Relaxed crystal structures

YIn3 (Pm-3m), relaxed in PBE:
{"group": "Pm-3m", "cell": {"a": 4.652}, "sites": [["Y", "1a", 0, 0, 0], ["In", "3c", 0, 0.5, 0.5]]}

YTe (Fm-3m), relaxed in PBE:
{"group": "Fm-3m", "cell": {"a": 6.168}, "sites": [["Y", "4a", 0, 0, 0], ["Te", "4b", 0.5, 0.5, 0.5]]}

LaTe (Fm-3m), relaxed in PBE:
{"group": "Fm-3m", "cell": {"a": 6.487}, "sites": [["La", "4a", 0, 0, 0], ["Te", "4b", 0.5, 0.5, 0.5]]}

YSb (Fm-3m), relaxed in PBE:
{"group": "Fm-3m", "cell": {"a": 6.205}, "sites": [["Y", "4a", 0, 0, 0], ["Sb", "4b", 0.5, 0.5, 0.5]]}

YB6 (Pm-3m), relaxed in PBE:
{"group": "Pm-3m", "cell": {"a": 4.098}, "sites": [["Y", "1a", 0, 0, 0], ["B", "6f", 0.1989, 0.5, 0.5]]}

LaB6 (Pm-3m), relaxed in PBE:
{"group": "Pm-3m", "cell": {"a": 4.155}, "sites": [["La", "1a", 0, 0, 0], ["B", "6f", 0.1998, 0.5, 0.5]]}

SrYTe2 (R-3m), relaxed in PBE:
{"group": "R-3m", "cell": {"a": 4.488, "c": 22.619}, "sites": [["Sr", "3a", 0, 0, 0], ["Y", "3b", 0, 0, 0.5], ["Te", "6c", 0, 0, 0.2438]]}

Y5Si3 (P63/mcm), relaxed in PBE:
{"group": "P6_3/mcm", "cell": {"a": 8.452, "c": 6.381}, "sites": [["Y", "4d", "1/3", "2/3", 0], ["Y", "6g", 0.2437, 0, 0.25], ["Si", "6g", 0.6057, 0, 0.25]]}

CsY2Te3 (P-6m2), relaxed in PBE:
{"group": "P-6m2", "cell": {"a": 4.481, "c": 12.552}, "sites": [["Cs", "1e", "2/3", "1/3", 0], ["Y", "2g", 0, 0, 0.353], ["Te", "2h", "1/3", "2/3", 0.2205], ["Te", "1f", "2/3", "1/3", 0.5]]}

CsY2Te3 (P-3m1), relaxed in PBE:
{"group": "P-3m1", "cell": {"a": 4.466, "c": 12.507}, "sites": [["Cs", "1a", 0, 0, 0], ["Y", "2d", "2/3", "1/3", 0.3577], ["Te", "2d", "1/3", "2/3", 0.2221], ["Te", "1b", 0, 0, 0.5]]}

CsY2Te3 (P63/mmc), relaxed in PBE:
{"group": "P6_3/mmc", "cell": {"a": 4.484, "c": 25.113}, "sites": [["Cs", "2a", 0, 0, 0], ["Y", "4f", "1/3", "2/3", 0.6765], ["Te", "4f", "1/3", "2/3", 0.1104], ["Te", "2b", 0, 0, 0.25]]}

CsY3Te4 (R-3m), relaxed in PBE:
{"group": "R-3m", "cell": {"a": 4.457, "c": 48.526}, "sites": [["Cs", "3b", 0, 0, 0.5], ["Y", "3a", 0, 0, 0], ["Y", "6c", 0, 0, 0.075], ["Te", "6c", 0, 0, 0.3702], ["Te", "6c", 0, 0, 0.224]]}

CsSrY2Te4 (R-3m), relaxed in PBE:
{"group": "R-3m", "cell": {"a": 4.513, "c": 49.42}, "sites": [["Cs", "3b", 0, 0, 0.5], ["Sr", "3a", 0, 0, 0], ["Y", "6c", 0, 0, 0.2563], ["Te", "6c", 0, 0, 0.3743], ["Te", "6c", 0, 0, 0.1107]]}

YRu2Si2 (I4/mmm), relaxed in PBE:
{"group": "I4/mmm", "cell": {"a": 4.179, "c": 9.589}, "sites": [["Y", "2a", 0, 0, 0], ["Ru", "4d", 0, 0.5, 0.25], ["Si", "4e", 0, 0, 0.3683]]}
